Relaxed point defects in Pr4CuLiO8 (Cmmm)

Each is one defect in a periodic cell, named by the atoms that it adds and removes. Nearby atoms may have rearranged, and its site needn't be the most stable one. Unless it was free, the lattice is the bulk crystal's, which may come from another functional.

One O vacancy (Cu6Li6O47Pr24, net moment 2 μB), relaxed in r2SCAN:
83
Lattice="0 0 -11.2866 6.173 8.4635 5.6433 6.173 -8.4635 -5.6433" pbc="T T T"
O 6.387 -7.048 -15.525
Li 6.227 -5.725 -14.065
O 6.203 -4.214 -12.654
O 6.164 -7.147 -12.572
Pr 4.329 -5.633 -11.283
Pr 8.023 -5.639 -11.3
Cu 6.191 -2.899 -11.32
Cu 0.052 0.024 -11.267
O 6.197 -4.213 -9.996
O 6.173 -1.584 -10.012
O 6.174 -7.136 -9.946
O 3.081 -4.151 -9.868
O 9.252 -1.393 -9.873
O 3.109 -1.16 -9.864
O 5.959 1.406 -9.882
O 9.259 1.411 -9.875
Li 6.122 -5.706 -8.558
Pr 4.341 -2.765 -8.466
Pr 7.989 -2.807 -8.504
Pr 10.505 -0.017 -8.455
Pr 8.014 2.838 -8.455
Li 6.119 0.082 -8.422
Pr 1.648 -0.117 -8.348
Pr 4.525 2.939 -8.348
O 3.086 1.411 -7.267
O 3.108 -4.229 -7.06
O 9.227 -4.218 -7.079
O 9.273 -1.425 -7.057
O 9.259 1.411 -7.058
O 9.246 4.246 -7.057
O 6.159 -7.038 -7.033
O 6.176 -4.076 -6.989
O 3.045 -1.437 -7.035
O 6.143 -1.429 -7.011
O 3.128 4.258 -7.035
O 6.182 1.505 -6.928
O 6.176 4.139 -6.919
Pr 7.819 -5.531 -5.774
Pr 4.332 -5.649 -5.668
Cu 6.155 -2.743 -5.676
Pr 4.323 -0.003 -5.657
Pr 8.017 -0.009 -5.64
Cu 12.333 0.007 -5.602
Cu 6.186 2.814 -5.602
Pr 4.379 5.684 -5.614
Pr 7.992 5.711 -5.639
O 6.173 -4.059 -4.369
O 6.149 -1.43 -4.353
O 6.172 1.493 -4.303
O 6.173 4.125 -4.293
O 9.264 -1.492 -4.224
O 3.067 -1.408 -4.223
O 3.086 1.411 -4.217
O 9.259 1.411 -4.219
O 3.106 4.229 -4.223
O 6.176 7.072 -4.221
Pr 4.357 -2.835 -2.86
Li 6.224 0.063 -2.915
Pr 8.004 -2.877 -2.823
Pr 1.808 0.006 -2.778
Pr 10.537 -0.017 -2.805
Pr 4.365 2.815 -2.778
Pr 7.982 2.838 -2.805
Li 6.135 5.556 -2.838
O 3.119 -1.424 -1.435
O 9.238 -1.414 -1.416
O 6.187 1.395 -1.39
O 9.259 1.411 -1.417
O 6.15 4.185 -1.366
O 6.17 -1.567 -1.345
O 6.17 7.145 -1.276
O 3.086 1.411 -1.214
Pr 4.527 -0.111 -0.131
Pr 8.014 0.007 -0.025
Cu 6.121 2.797 0.02
Pr 4.354 5.574 0.004
Pr 7.967 5.601 0.029
O 3.063 3.981 1.422
O 6.17 4.212 1.422
O 9.267 4.214 1.413
O 6.173 7.16 1.351
Li 6.211 5.729 2.805
O 6.196 7.1 4.278
